Relaxed surfaces of BaB2S3O13 (Pnma)

Miller indices refer to the conventional cell with roughly a = 17.6 Å, b = 12.7 Å, c = 4.5 Å. A slab's termination, or an adsorbate's site, needn't be the most stable one. Unless it was free, the lattice is the bulk crystal's, which may come from another functional.

A (010) slab with NH3 added as an adsorbate (16 B, 8 Ba, 3 H, 1 N, 104 O and 24 S atoms), relaxed in r2SCAN with the first 48 atoms held:
156
Lattice="8.8761 0 0 0 17.2831 0 0 0 29.4529" pbc="T T F"
O 2.325 5.733 6.668
O 6.764 5.734 6.669
O 4.329 14.37 6.677
O 8.768 14.372 6.676
S 1.979 5.948 8.02
S 6.417 5.948 8.02
S 0.238 14.588 8.028
S 4.676 14.586 8.028
O 0.516 6.431 8.082
O 4.955 6.43 8.083
O 1.7 15.071 8.089
O 6.139 15.067 8.09
O 2.745 7.121 8.654
O 7.183 7.12 8.655
O 3.91 15.761 8.66
O 8.347 15.762 8.66
O 2.102 4.785 8.91
O 6.541 4.784 8.909
O 0.114 13.426 8.918
O 4.551 13.424 8.919
B 4.167 7.133 9.118
B 8.605 7.134 9.118
O 0.082 8.589 9.112
O 4.521 8.588 9.111
B 2.488 15.774 9.124
B 6.925 15.773 9.124
O 2.135 17.229 9.116
O 6.569 17.228 9.115
S 1.608 0.744 10.296
S 6.046 0.744 10.295
O 0.179 0.828 10.273
O 4.617 0.829 10.275
O 2.202 2.07 10.267
O 6.641 2.07 10.263
S 0.607 9.386 10.292
S 5.045 9.386 10.292
O 2.037 9.469 10.271
O 6.475 9.47 10.271
O 0.013 10.712 10.265
O 4.451 10.712 10.264
Ba 4.335 3.739 10.357
Ba 8.773 3.739 10.358
O 4.346 6.545 10.399
O 8.784 6.545 10.399
Ba 2.32 12.381 10.366
Ba 6.758 12.381 10.366
O 2.31 15.187 10.405
O 6.747 15.187 10.406
O 0.122 8.663 11.547
O 4.558 8.663 11.546
O 2.093 0.022 11.551
O 6.533 0.023 11.55
B 4.197 7.228 11.617
B 8.643 7.227 11.617
B 2.45 15.87 11.623
B 6.888 15.871 11.623
O 2.137 4.934 11.819
O 6.57 4.939 11.795
O 0.076 13.58 11.809
O 4.515 13.58 11.808
O 2.793 7.255 12.163
O 7.231 7.257 12.157
O 3.855 15.898 12.176
O 8.294 15.897 12.176
S 2.003 6.072 12.712
S 6.439 6.073 12.691
O 0.562 6.578 12.706
O 5.001 6.578 12.704
S 0.211 14.712 12.707
S 4.649 14.712 12.707
O 1.649 15.219 12.711
O 6.087 15.221 12.712
O 0.094 2.817 12.882
O 4.565 2.798 12.877
O 2.094 11.494 12.895
O 6.534 11.497 12.895
O 2.342 5.814 14.079
O 6.788 5.8 14.055
O 4.31 14.435 14.073
O 8.749 14.435 14.073
S 4.222 2.555 14.249
O 2.781 2.051 14.251
O 7.208 2.07 14.287
S 8.652 2.569 14.259
O 3.87 10.713 14.26
O 8.31 10.716 14.261
S 2.431 11.217 14.261
S 6.87 11.221 14.261
O 0.57 1.386 14.798
O 5.008 1.376 14.812
O 1.638 10.032 14.793
O 6.078 10.035 14.793
O 4.362 3.703 15.123
O 8.8 3.713 15.136
O 2.295 12.349 15.16
O 6.733 12.352 15.161
B 1.979 1.412 15.34
B 0.233 10.059 15.346
B 4.672 10.059 15.346
B 6.411 1.405 15.367
O 4.319 8.626 15.417
O 8.75 8.626 15.416
O 2.33 17.254 15.418
O 6.779 17.252 15.422
Ba 6.542 4.893 16.536
O 2.126 2.092 16.56
O 6.546 2.069 16.599
O 0.094 10.739 16.567
O 4.531 10.742 16.566
Ba 0.103 13.539 16.592
Ba 4.535 13.541 16.592
Ba 2.114 4.912 16.668
O 4.42 6.58 16.703
O 8.842 6.575 16.696
O 2.395 7.833 16.685
O 6.827 7.834 16.688
S 3.824 7.903 16.669
S 8.256 7.902 16.667
O 2.234 15.21 16.71
O 6.674 15.188 16.679
O 8.693 16.44 16.696
S 2.828 16.536 16.668
O 4.258 16.451 16.678
S 7.263 16.517 16.668
B 1.96 1.508 17.839
B 0.267 10.148 17.846
B 4.705 10.151 17.846
O 6.73 0.01 17.859
O 2.318 0.055 17.854
B 6.382 1.464 17.873
O 4.348 8.7 17.854
O 8.788 8.695 17.853
O 4.393 3.802 17.996
O 8.679 3.811 17.981
O 2.326 12.496 18.056
O 6.77 12.498 18.054
O 0.542 1.513 18.322
O 1.688 10.158 18.319
O 6.127 10.162 18.316
O 4.974 1.472 18.378
O 7.188 2.139 18.922
O 2.748 2.226 18.867
S 4.216 2.688 18.93
S 8.622 2.684 18.914
O 3.918 10.856 18.883
O 8.356 10.853 18.883
S 2.455 11.335 18.946
S 6.894 11.337 18.944
N 2.097 5.561 19.475
H 1.71 6.48 19.666
H 3.003 5.538 19.931
H 1.518 4.898 19.986
O 0.125 2.982 20.247
O 4.528 2.967 20.282
O 2.111 11.55 20.299
O 6.55 11.553 20.297

A (010) slab (16 B, 8 Ba, 104 O and 24 S atoms), relaxed in r2SCAN with the first 48 atoms held:
152
Lattice="8.8761 0 0 0 17.2831 0 0 0 29.4529" pbc="T T F"
O 2.325 5.733 6.668
O 6.764 5.734 6.669
O 4.329 14.37 6.677
O 8.768 14.372 6.676
S 1.979 5.948 8.02
S 6.417 5.948 8.02
S 0.238 14.588 8.028
S 4.676 14.586 8.028
O 0.516 6.431 8.082
O 4.955 6.43 8.083
O 1.7 15.071 8.089
O 6.139 15.067 8.09
O 2.745 7.121 8.654
O 7.183 7.12 8.655
O 3.91 15.761 8.66
O 8.347 15.762 8.66
O 2.102 4.785 8.91
O 6.541 4.784 8.909
O 0.114 13.426 8.918
O 4.551 13.424 8.919
B 4.167 7.133 9.118
B 8.605 7.134 9.118
O 0.082 8.589 9.112
O 4.521 8.588 9.111
B 2.488 15.774 9.124
B 6.925 15.773 9.124
O 2.135 17.229 9.116
O 6.569 17.228 9.115
S 1.608 0.744 10.296
S 6.046 0.744 10.295
O 0.179 0.828 10.273
O 4.617 0.829 10.275
O 2.202 2.07 10.267
O 6.641 2.07 10.263
S 0.607 9.386 10.292
S 5.045 9.386 10.292
O 2.037 9.469 10.271
O 6.475 9.47 10.271
O 0.013 10.712 10.265
O 4.451 10.712 10.264
Ba 4.335 3.739 10.357
Ba 8.773 3.739 10.358
O 4.346 6.545 10.399
O 8.784 6.545 10.399
Ba 2.32 12.381 10.366
Ba 6.758 12.381 10.366
O 2.31 15.187 10.405
O 6.747 15.187 10.406
O 0.122 8.662 11.547
O 4.56 8.662 11.547
O 2.092 0.022 11.551
O 6.533 0.023 11.55
B 4.204 7.227 11.618
B 8.642 7.227 11.618
B 2.45 15.87 11.624
B 6.888 15.871 11.624
O 2.14 4.937 11.799
O 6.577 4.937 11.799
O 0.075 13.58 11.809
O 4.514 13.581 11.809
O 2.799 7.254 12.169
O 7.237 7.253 12.169
O 3.855 15.898 12.176
O 8.293 15.898 12.176
S 2.005 6.067 12.7
S 6.443 6.067 12.7
O 0.567 6.575 12.705
O 5.005 6.575 12.705
S 0.211 14.712 12.708
S 4.649 14.713 12.708
O 1.649 15.219 12.711
O 6.087 15.221 12.711
O 0.122 2.854 12.884
O 4.562 2.853 12.884
O 2.086 11.5 12.89
O 6.525 11.501 12.89
O 2.344 5.789 14.066
O 6.782 5.789 14.065
O 4.31 14.437 14.075
O 8.748 14.436 14.074
O 2.784 2.069 14.246
O 7.222 2.07 14.247
S 4.223 2.577 14.25
S 8.66 2.578 14.25
O 3.864 10.714 14.251
O 8.302 10.716 14.251
S 2.426 11.222 14.256
S 6.864 11.223 14.256
O 0.577 1.392 14.782
O 5.016 1.392 14.782
O 1.632 10.036 14.787
O 6.071 10.037 14.786
O 4.357 3.709 15.149
O 8.796 3.709 15.15
O 2.292 12.353 15.157
O 6.729 12.353 15.157
B 1.983 1.419 15.333
B 6.421 1.419 15.334
B 0.227 10.063 15.338
B 4.665 10.063 15.338
O 4.31 8.627 15.408
O 8.745 8.628 15.408
O 2.339 17.267 15.407
O 6.778 17.267 15.407
O 2.125 2.103 16.552
O 6.561 2.103 16.553
Ba 2.112 4.908 16.591
Ba 6.55 4.908 16.592
O 0.084 10.744 16.558
O 4.522 10.744 16.557
Ba 4.535 13.55 16.601
Ba 0.097 13.55 16.601
O 4.418 6.577 16.69
O 8.856 6.577 16.688
O 2.394 7.818 16.68
O 6.832 7.818 16.683
S 3.823 7.903 16.661
S 8.261 7.903 16.661
O 2.23 15.219 16.693
O 6.667 15.219 16.692
S 2.824 16.545 16.662
O 4.253 16.461 16.683
S 7.262 16.545 16.662
O 8.692 16.46 16.684
O 2.299 0.061 17.842
O 6.738 0.061 17.842
B 1.945 1.515 17.833
B 6.383 1.516 17.834
O 4.346 8.7 17.843
O 8.786 8.699 17.842
B 0.263 10.154 17.838
B 4.701 10.155 17.837
O 4.319 3.864 18.039
O 8.757 3.865 18.04
O 2.328 12.503 18.046
O 6.766 12.503 18.046
O 0.523 1.529 18.296
O 4.961 1.527 18.298
O 1.685 10.166 18.301
O 6.123 10.166 18.3
O 2.732 2.22 18.868
O 7.17 2.221 18.868
S 4.195 2.701 18.93
S 8.633 2.702 18.93
O 3.914 10.857 18.874
O 8.351 10.856 18.874
S 2.451 11.339 18.936
S 6.889 11.339 18.935
O 0.104 2.917 20.282
O 4.541 2.917 20.282
O 2.105 11.554 20.287
O 6.541 11.554 20.286
